Relaxed surfaces of GaAsCd2S2 (Pmn21)

Miller indices refer to the conventional cell with roughly a = 4.0 Å, b = 12.3 Å, c = 5.8 Å. A slab's termination, or an adsorbate's site, needn't be the most stable one. Unless it was free, the lattice is the bulk crystal's, which may come from another functional.

A (010) slab (2 As, 4 Cd, 2 Ga and 4 S atoms), relaxed in r2SCAN+rVV10 with the first 4 atoms held:
12
Lattice="4.0472 0 0 0 5.8091 0 0 0 24.5776" pbc="T T F"
S 2.024 4.09 11.428
Cd 0 5.67 11.491
As 0 1.539 13.473
Ga 2.024 2.914 13.45
S 2.024 3.923 7.063
Cd 0 5.159 7.658
S 0 1.174 9.319
Cd 2.024 2.686 9.251
As 2.024 4.47 15.336
Ga 0 0.043 15.428
Cd 2.024 2.472 16.953
S 0 1.098 17.484

A (010) slab (2 As, 4 Cd, 2 Ga and 4 S atoms), relaxed in r2SCAN+rVV10:
12
Lattice="4.0472 0 0 0 5.8091 0 0 0 24.6249" pbc="T T F"
S 0 1.111 7.017
Cd 2.024 2.326 7.682
Cd 0 5.772 9.274
S 2.024 4.178 9.37
As 0 1.597 11.336
Ga 2.024 2.985 11.396
Ga 0 0.08 13.229
As 2.024 4.502 13.289
S 0 1.273 15.255
Cd 2.024 2.868 15.351
Cd 0 5.231 16.943
S 2.024 4.016 17.608

A (100) slab (6 As, 12 Cd, 6 Ga and 12 S atoms), relaxed in r2SCAN+rVV10:
36
Lattice="5.8091 0 0 0 12.2801 0 0 0 24.498" pbc="T T F"
S 1.123 7.166 6.939
As 1.667 11.42 6.948
S 1.153 2.94 7.085
Cd 0.03 5.093 7.649
Cd 0.18 9.408 7.572
Ga 0.309 0.934 7.712
Cd 2.526 7.24 9.005
Cd 2.698 2.951 9.128
Ga 2.795 11.303 9.118
S 4.022 9.3 9.193
As 4.325 0.934 9.303
S 3.947 5.144 9.251
S 1.065 7.148 11.127
S 1.112 2.995 11.21
As 1.463 11.336 11.194
Ga 5.749 0.963 11.302
Cd 5.426 5.074 11.336
Cd 5.578 9.349 11.268
Cd 2.674 2.931 13.23
Cd 2.521 7.206 13.162
Ga 2.844 11.318 13.196
As 4.368 0.944 13.304
S 4.017 9.285 13.288
S 3.97 5.132 13.371
S 1.042 7.136 15.247
As 1.42 11.346 15.195
S 1.118 2.98 15.305
Ga 5.7 0.977 15.38
Cd 5.602 9.329 15.37
Cd 5.431 5.04 15.493
Cd 2.935 7.187 16.849
Ga 3.213 11.346 16.785
Cd 3.084 2.872 16.926
S 4.058 9.34 17.413
As 4.571 0.86 17.55
S 4.027 5.114 17.559

A (132) slab (12 As, 24 Cd, 12 Ga and 24 S atoms), relaxed in r2SCAN+rVV10 with the first 24 atoms held:
72
Lattice="9.9631 0 0 -0.099 14.1745 0 0 0 24.9397" pbc="T T F"
Cd 3.157 5.53 11.337
S 0.592 5.636 11.279
Cd 9.7 8.036 11.286
S 7.183 8.106 11.285
S 3.846 10.458 11.279
Cd 6.362 10.493 11.34
S 0.543 12.88 11.369
As 4.136 3.132 11.528
Ga 6.582 3.183 11.485
Cd 3.108 12.882 11.489
As 7.473 0.923 11.617
Ga 9.919 0.934 11.551
S 7.268 4.457 13.323
S 3.895 6.927 13.329
Cd 6.412 6.857 13.33
S 0.558 9.28 13.323
Cd 9.832 4.352 13.381
Cd 3.074 9.314 13.384
S 7.218 11.701 13.413
Ga 3.294 2.004 13.53
Cd 9.783 11.704 13.534
As 0.848 1.953 13.572
Ga 6.532 13.93 13.595
As 4.086 13.919 13.661
S 7.21 7.929 7.045
S 3.829 10.401 7.027
S 0.428 12.796 7.01
S 7.175 1.093 7.191
As 0.642 5.254 7.187
As 3.974 3.118 7.328
Cd 6.199 10.074 7.613
Cd 2.789 12.545 7.627
Cd 9.599 7.57 7.671
Cd 9.614 0.811 7.761
Ga 2.91 5.209 7.902
Ga 6.289 3.004 7.961
Cd 3.056 9.27 9.132
S 3.888 6.817 9.211
Cd 6.478 6.791 9.16
Cd 9.706 11.714 9.177
S 0.544 9.309 9.258
S 7.179 11.674 9.253
S 3.854 14.055 9.335
Ga 9.91 4.393 9.362
Cd 6.425 14.087 9.392
Ga 3.257 2.115 9.471
As 7.447 4.386 9.525
As 0.816 2.133 9.619
S 3.968 3.3 15.371
Cd 3.12 5.72 15.45
S 0.589 5.763 15.397
S 7.201 8.114 15.383
S 3.997 10.542 15.423
Cd 6.526 3.21 15.51
Cd 9.719 8.151 15.462
As 7.548 0.807 15.592
Ga 0.031 0.852 15.616
Cd 6.573 10.579 15.68
As 0.876 12.782 15.654
Ga 3.347 12.793 15.727
Cd 9.556 4.144 17.004
Cd 3.18 1.62 17.122
Cd 6.209 6.565 17.051
Cd 2.911 9.002 17.05
Ga 9.603 11.388 17.138
Ga 6.425 13.512 17.212
S 0.694 1.99 17.506
S 7.202 4.414 17.645
S 3.824 6.806 17.622
S 0.516 9.338 17.591
As 4.116 13.575 17.895
As 7.403 11.476 18.013
